Relaxed structures from a DFT study of Si on Zr's site at the I2 stacking fault on (0001) in Zr (P63/mmc)

They can include metastable forms and reference structures, such as a clean host or a free molecule. Learned potentials proposed many of the starting structures, and made any amorphous part.

A guest at one site (SiZr119), relaxed in r2SCAN:
120
Lattice="9.7341 -5.62 0 0 11.24 0 -1.6224 -0.9367 25.819" pbc="T T T"
Zr 0.002 0.001 -0.002
Zr 6.497 -3.751 2.564
Zr 1.624 -0.937 2.592
Zr 4.867 -0.927 2.571
Zr 8.105 -0.943 2.57
Zr 0.001 1.875 2.592
Zr 3.237 1.869 2.564
Zr 6.498 1.869 2.569
Zr 1.631 4.678 2.571
Zr 4.868 4.693 2.569
Zr 8.111 4.683 2.593
Zr 0 7.502 2.564
Zr 3.236 7.49 2.57
Zr 4.861 -2.806 5.126
Zr 4.874 2.814 5.125
Zr 0 5.613 5.126
Zr 8.12 -2.811 5.156
Zr 0.001 0.001 5.188
Zr 3.242 -0.004 5.157
Zr 6.49 0 5.163
Zr 1.617 2.81 5.157
Zr 8.108 2.815 5.157
Zr 3.245 5.62 5.163
Zr 6.492 5.614 5.157
Zr 1.625 8.438 5.156
Zr 6.448 -3.729 7.7
Zr 8.12 -0.971 7.734
Zr 4.828 -0.937 7.735
Zr 3.279 1.893 7.702
Zr 6.505 1.899 7.735
Zr 1.603 4.649 7.735
Zr 4.898 4.684 7.735
Zr -0.005 7.449 7.7
Zr 3.219 7.518 7.734
Zr 1.534 -0.892 7.823
Zr -0.005 1.775 7.823
Zr 8.19 4.728 7.822
Zr 8.167 -2.924 10.304
Zr 4.867 -2.817 10.304
Si -0.003 -0.002 10.323
Zr 3.107 -0.001 10.302
Zr 6.482 -0.003 10.291
Zr 1.553 2.691 10.302
Zr 4.857 2.804 10.305
Zr 8.175 2.921 10.305
Zr -0.006 5.624 10.304
Zr 3.239 5.615 10.291
Zr 6.617 5.619 10.305
Zr 1.551 8.535 10.304
Zr 8.176 -4.717 12.799
Zr 1.565 0.904 12.8
Zr 0.003 9.439 12.799
Zr 3.29 -1.894 12.911
Zr 6.525 -1.879 12.866
Zr 4.849 0.918 12.864
Zr 8.11 0.971 12.864
Zr 3.219 3.74 12.864
Zr 6.452 3.725 12.913
Zr 0.005 3.796 12.911
Zr 4.896 6.538 12.864
Zr 1.635 6.59 12.866
Zr 6.516 -3.759 15.436
Zr 3.227 1.863 15.437
Zr 0.003 7.523 15.436
Zr 1.619 -0.932 15.456
Zr 4.879 -0.939 15.472
Zr 8.118 -0.923 15.472
Zr 0.002 1.868 15.456
Zr 6.482 1.869 15.471
Zr 1.626 4.695 15.472
Zr 4.86 4.679 15.471
Zr 8.121 4.689 15.458
Zr 3.26 7.492 15.472
Zr 8.113 -4.683 18.039
Zr 1.623 0.937 18.039
Zr 0.001 9.368 18.039
Zr 3.244 -1.871 18.067
Zr 6.49 -1.878 18.052
Zr 4.864 0.939 18.054
Zr 8.115 0.941 18.053
Zr 0.002 3.745 18.067
Zr 3.245 3.743 18.054
Zr 6.49 3.747 18.066
Zr 1.619 6.559 18.052
Zr 4.872 6.557 18.053
Zr 6.492 -3.748 20.629
Zr 1.621 -0.936 20.634
Zr 4.868 -0.936 20.638
Zr 8.112 -0.937 20.636
Zr 0 1.872 20.634
Zr 3.242 1.872 20.629
Zr 6.489 1.874 20.637
Zr 1.623 4.684 20.638
Zr 4.868 4.683 20.637
Zr 8.112 4.683 20.635
Zr 0 7.496 20.629
Zr 3.245 7.493 20.636
Zr 8.11 -4.687 23.22
Zr 3.242 -1.874 23.224
Zr 6.49 -1.876 23.221
Zr 1.622 0.937 23.218
Zr 4.866 0.937 23.221
Zr 8.112 0.935 23.218
Zr -0.002 3.745 23.224
Zr 3.245 3.745 23.221
Zr 6.491 3.748 23.228
Zr 1.621 6.558 23.221
Zr 4.866 6.557 23.218
Zr -0.004 9.367 23.22
Zr 3.248 -3.748 25.805
Zr 6.494 -3.749 25.803
Zr 1.621 -0.937 25.804
Zr 4.869 -0.936 25.804
Zr -0.001 1.873 25.804
Zr 3.244 1.873 25.802
Zr 6.49 1.877 25.806
Zr -1.621 4.687 25.805
Zr 1.624 4.685 25.804
Zr 4.871 4.682 25.806
Zr 0 7.499 25.803

A guest at one site (SiZr119), relaxed in r2SCAN:
120
Lattice="9.7341 -5.62 0 0 11.24 0 -1.6224 -0.9367 25.819" pbc="T T T"
Zr 3.245 -0.003 0.006
Zr 1.62 2.812 0.006
Zr 4.872 2.813 0.007
Zr 6.491 -3.746 2.59
Zr 1.635 -0.927 2.582
Zr 4.853 -0.927 2.582
Zr 8.12 -0.94 2.558
Zr 0.015 1.88 2.582
Zr 3.243 1.872 2.6
Zr 6.475 1.879 2.582
Zr 1.623 4.666 2.582
Zr 4.865 4.669 2.582
Zr 8.101 4.677 2.557
Zr 0.002 7.495 2.59
Zr 3.246 7.502 2.558
Zr 4.859 -2.77 5.144
Zr 8.153 -2.824 5.145
Zr -0.054 -0.031 5.118
Zr 6.538 -0.031 5.121
Zr 8.07 2.795 5.145
Zr 0.031 5.593 5.144
Zr 6.455 5.592 5.145
Zr 3.243 5.678 5.121
Zr 1.631 8.472 5.145
Zr 3.243 0.094 5.23
Zr 1.703 2.762 5.23
Zr 4.786 2.763 5.229
Zr 6.485 -3.749 7.706
Zr 8.14 -0.957 7.722
Zr 1.622 -0.842 7.714
Zr 4.858 -0.845 7.714
Zr 0.082 1.826 7.714
Zr 6.397 1.826 7.714
Si 3.24 1.871 7.723
Zr 1.698 4.629 7.714
Zr 4.779 4.627 7.714
Zr 8.075 4.662 7.72
Zr -0.004 7.491 7.706
Zr 3.241 7.527 7.722
Zr 3.24 0.076 10.204
Zr 1.686 2.768 10.204
Zr 4.793 2.767 10.202
Zr 4.874 -2.765 10.286
Zr 8.142 -2.848 10.284
Zr -0.055 -0.032 10.321
Zr 6.533 -0.031 10.323
Zr 8.069 2.772 10.283
Zr 0.043 5.603 10.286
Zr 6.435 5.602 10.283
Zr 3.24 5.673 10.323
Zr 1.605 8.475 10.284
Zr 3.249 -1.848 12.844
Zr 0.024 3.737 12.844
Zr 6.473 3.737 12.844
Zr 8.1 -4.688 12.893
Zr 6.508 -1.88 12.896
Zr 1.631 0.942 12.855
Zr 4.866 0.941 12.855
Zr 8.132 0.932 12.895
Zr 3.248 3.743 12.855
Zr 1.626 6.577 12.896
Zr 4.873 6.576 12.895
Zr -0.01 9.359 12.893
Zr 6.494 -3.746 15.491
Zr 1.627 -0.931 15.457
Zr 4.869 -0.929 15.458
Zr 8.128 -0.94 15.468
Zr 0.007 1.874 15.457
Zr 3.249 1.876 15.454
Zr 6.489 1.875 15.458
Zr 1.63 4.681 15.458
Zr 4.868 4.682 15.458
Zr 8.105 4.679 15.466
Zr 0.003 7.497 15.491
Zr 3.25 7.509 15.468
Zr 8.116 -4.684 18.066
Zr 3.244 -1.871 18.058
Zr 6.49 -1.87 18.065
Zr 1.622 0.937 18.06
Zr 4.868 0.937 18.06
Zr 8.11 0.936 18.066
Zr 0.002 3.745 18.058
Zr 3.246 3.747 18.06
Zr 6.489 3.746 18.057
Zr 1.625 6.555 18.065
Zr 4.866 6.555 18.066
Zr 0.001 9.371 18.066
Zr 6.491 -3.745 20.645
Zr 1.624 -0.932 20.643
Zr 4.869 -0.936 20.64
Zr 8.113 -0.939 20.643
Zr 0.005 1.872 20.643
Zr 3.244 1.873 20.643
Zr 6.489 1.875 20.641
Zr 1.624 4.685 20.64
Zr 4.868 4.682 20.641
Zr 8.11 4.682 20.641
Zr 0.002 7.494 20.645
Zr 3.243 7.495 20.643
Zr 8.113 -4.683 23.227
Zr 3.243 -1.873 23.226
Zr 6.487 -1.873 23.231
Zr 1.623 0.937 23.236
Zr 4.867 0.938 23.226
Zr 8.112 0.938 23.228
Zr -0.001 3.745 23.226
Zr 3.246 3.746 23.226
Zr 6.49 3.747 23.229
Zr 1.622 6.554 23.231
Zr 4.868 6.556 23.228
Zr 0.001 9.368 23.227
Zr 6.492 -3.754 25.811
Zr 3.253 -3.742 25.81
Zr -1.614 -0.932 25.808
Zr 4.859 -0.932 25.809
Zr 6.491 1.866 25.811
Zr -1.614 4.688 25.81
Zr 1.623 4.674 25.809
Zr 4.861 4.689 25.811
Zr -0.005 7.499 25.811

A guest at one site (SiZr119), relaxed in r2SCAN:
120
Lattice="9.7341 -5.62 0 0 11.24 0 -1.6224 -0.9367 25.819" pbc="T T T"
Zr 4.861 -2.761 0
Zr 8.157 -2.828 0.002
Zr 8.067 2.791 0.001
Zr 0.039 5.59 0
Zr 6.451 5.59 0.001
Zr 1.629 8.478 0.002
Zr 3.245 0.096 0.066
Zr 1.705 2.762 0.066
Zr 4.784 2.762 0.067
Zr 6.488 -3.746 2.559
Zr 8.131 -0.948 2.557
Zr 1.642 -0.832 2.556
Zr 4.846 -0.833 2.556
Zr 0.1 1.838 2.556
Zr 6.387 1.837 2.555
Si 3.242 1.872 2.553
Zr 1.702 4.613 2.556
Zr 4.785 4.613 2.555
Zr 8.091 4.672 2.556
Zr -0.001 7.492 2.559
Zr 3.244 7.516 2.557
Zr 3.243 0.1 5.037
Zr 1.708 2.759 5.037
Zr 4.78 2.76 5.037
Zr 4.858 -2.758 5.106
Zr 8.159 -2.831 5.105
Zr -0.05 -0.029 5.142
Zr 6.534 -0.028 5.143
Zr 8.06 2.789 5.105
Zr 0.041 5.586 5.106
Zr 6.445 5.586 5.105
Zr 3.243 5.673 5.143
Zr 1.627 8.481 5.105
Zr 6.485 -3.749 7.676
Zr 1.632 -0.929 7.699
Zr 4.846 -0.929 7.701
Zr 8.112 -0.942 7.709
Zr 0.012 1.878 7.699
Zr 3.242 1.872 7.686
Zr 6.47 1.88 7.699
Zr 1.619 4.662 7.701
Zr 4.863 4.663 7.699
Zr 8.103 4.678 7.709
Zr -0.004 7.491 7.676
Zr 3.24 7.496 7.709
Zr 4.866 -2.818 10.287
Zr 8.104 -2.812 10.286
Zr 0.002 0.001 10.299
Zr 3.241 -0.003 10.278
Zr 6.479 0 10.298
Zr 1.618 2.809 10.278
Zr 4.863 2.808 10.278
Zr 8.113 2.807 10.287
Zr -0.007 5.623 10.287
Zr 3.24 5.611 10.298
Zr 6.487 5.623 10.287
Zr 1.616 8.424 10.286
Zr 8.115 -4.68 12.887
Zr 3.249 -1.87 12.882
Zr 6.496 -1.873 12.887
Zr 1.626 0.939 12.891
Zr 4.87 0.94 12.888
Zr 8.117 0.939 12.889
Zr 0.004 3.749 12.882
Zr 3.249 3.748 12.888
Zr 6.494 3.749 12.884
Zr 1.626 6.562 12.887
Zr 4.872 6.56 12.889
Zr 0.004 9.368 12.887
Zr 6.495 -3.744 15.484
Zr 1.628 -0.932 15.483
Zr 4.872 -0.935 15.479
Zr 8.118 -0.936 15.482
Zr 0.007 1.876 15.483
Zr 3.248 1.875 15.486
Zr 6.494 1.877 15.482
Zr 1.627 4.687 15.479
Zr 4.873 4.685 15.482
Zr 8.116 4.686 15.48
Zr 0.005 7.497 15.484
Zr 3.249 7.498 15.482
Zr 8.113 -4.683 18.076
Zr 3.245 -1.873 18.075
Zr 6.489 -1.871 18.077
Zr 1.623 0.937 18.083
Zr 4.868 0.939 18.076
Zr 8.112 0.937 18.078
Zr 0.001 3.747 18.075
Zr 3.247 3.746 18.076
Zr 6.493 3.749 18.076
Zr 1.624 6.556 18.077
Zr 4.868 6.557 18.078
Zr 0.002 9.368 18.076
Zr 4.862 -0.932 20.65
Zr 1.624 4.677 20.65
Zr 6.488 -3.752 20.657
Zr 1.623 -0.94 20.667
Zr 8.117 -0.932 20.657
Zr -0.003 1.876 20.667
Zr 3.248 1.875 20.669
Zr 6.492 1.868 20.658
Zr 4.864 4.688 20.658
Zr 8.12 4.688 20.651
Zr -0.005 7.495 20.657
Zr 3.251 7.495 20.657
Zr 8.124 -4.677 23.242
Zr 3.232 -1.864 23.241
Zr 6.499 -1.879 23.226
Zr 4.854 0.943 23.241
Zr 0.001 3.731 23.241
Zr 3.244 3.732 23.241
Zr 6.479 3.74 23.226
Zr 1.622 6.568 23.226
Zr 0.012 9.374 23.242
Zr 1.621 0.936 23.255
Zr 8.112 0.937 23.262
Zr 4.867 6.556 23.262
Zr 4.913 -0.963 25.783
Zr 1.622 4.736 25.783
Zr 8.065 4.656 25.781

A guest at one site (SiZr119), relaxed in r2SCAN:
120
Lattice="9.7341 -5.62 0 0 11.24 0 -1.6224 -0.9367 25.819" pbc="T T T"
Zr 8.118 -0.985 2.534
Zr 1.539 -0.89 2.468
Zr 4.82 -0.92 2.533
Zr -0.001 1.778 2.468
Zr 6.527 1.904 2.533
Zr 1.613 4.634 2.533
Zr 4.912 4.701 2.533
Zr 8.193 4.73 2.467
Zr 3.206 7.523 2.534
Zr 6.442 -3.72 2.569
Zr 3.292 1.901 2.571
Zr -0.001 7.439 2.569
Zr 4.857 -2.806 5.126
Zr 8.123 -2.82 5.108
Zr -0.001 0 5.095
Zr 3.229 -0.007 5.107
Zr 6.487 -0.001 5.088
Zr 1.608 2.8 5.107
Zr 4.876 2.815 5.127
Zr 8.112 2.823 5.107
Zr -0.002 5.609 5.126
Zr 3.242 5.618 5.088
Zr 6.501 5.614 5.107
Zr 1.62 8.445 5.108
Zr 6.494 -3.753 7.709
Zr 1.623 -0.942 7.69
Zr 4.864 -0.931 7.701
Zr 8.098 -0.942 7.701
Zr -0.004 1.877 7.69
Zr 3.233 1.866 7.707
Zr 6.492 1.864 7.701
Zr 1.626 4.678 7.701
Zr 4.86 4.69 7.701
Zr 8.102 4.678 7.688
Zr -0.004 7.501 7.709
Zr 3.234 7.484 7.701
Zr 4.863 -2.813 10.294
Zr 8.11 -2.812 10.3
Zr -0.007 -0.004 10.29
Zr 3.241 -0.003 10.297
Zr 6.485 -0.003 10.296
Zr 1.618 2.808 10.297
Zr 4.862 2.807 10.293
Zr 8.106 2.808 10.3
Zr -0.005 5.618 10.294
Zr 3.24 5.618 10.296
Zr 6.484 5.616 10.3
Zr 1.62 8.429 10.3
Zr 8.117 -4.683 12.896
Zr 3.252 -1.87 12.895
Zr 6.495 -1.871 12.894
Zr 1.624 0.938 12.89
Zr 4.871 0.94 12.893
Zr 8.117 0.938 12.893
Zr 3.249 3.749 12.893
Zr 6.494 3.749 12.898
Zr 0.006 3.751 12.895
Zr 1.627 6.561 12.894
Zr 4.871 6.56 12.893
Zr 0.003 9.371 12.896
Zr 6.492 -3.744 15.488
Zr 1.628 -0.933 15.487
Zr 4.873 -0.932 15.49
Zr 8.117 -0.935 15.49
Zr 0.006 1.877 15.487
Zr 3.248 1.875 15.488
Zr 6.492 1.874 15.488
Zr 1.629 4.686 15.49
Zr 4.869 4.686 15.488
Zr 8.116 4.686 15.493
Zr 0.004 7.494 15.488
Zr 3.249 7.497 15.49
Zr 8.113 -4.677 18.095
Zr 3.249 -1.866 18.085
Zr 6.484 -1.874 18.085
Zr 1.616 0.933 18.079
Zr 4.872 0.933 18.085
Zr 8.111 0.944 18.079
Zr 0.008 3.746 18.085
Zr 6.488 3.746 18.097
Zr 3.244 3.753 18.085
Zr 1.619 6.553 18.085
Zr 4.874 6.553 18.079
Zr 0.006 9.364 18.095
Zr 8.112 -0.948 20.646
Zr 3.254 1.879 20.646
Zr 3.235 7.499 20.646
Zr 6.501 -3.755 20.663
Zr 1.611 -0.942 20.664
Zr 4.868 -0.937 20.683
Zr -0.011 1.867 20.664
Zr 6.491 1.888 20.663
Zr 1.623 4.684 20.683
Zr 4.88 4.677 20.663
Zr 8.115 4.685 20.674
Zr -0.001 7.508 20.663
Zr 3.2 -1.854 23.245
Zr 6.496 -1.922 23.245
Zr 8.112 0.883 23.209
Zr 1.67 0.964 23.208
Zr 4.907 0.967 23.245
Zr -0.006 3.698 23.245
Zr 3.291 3.766 23.245
Zr 1.583 6.587 23.245
Zr 4.821 6.583 23.209
Zr 8.112 -4.78 23.308
Zr 6.573 3.795 23.308
Zr -0.083 9.415 23.308
Zr 6.509 -3.852 25.797
Zr 8.112 -0.96 25.796
Si -1.621 -0.936 25.797
Zr 1.521 -0.902 25.797
Zr 4.868 -0.937 25.797
Zr -0.02 1.769 25.797
Zr 3.264 1.884 25.796
Zr 6.57 1.943 25.797
Zr 1.622 4.684 25.797
Zr 4.968 4.718 25.797
Zr 3.224 7.505 25.796
Zr -0.081 7.563 25.797
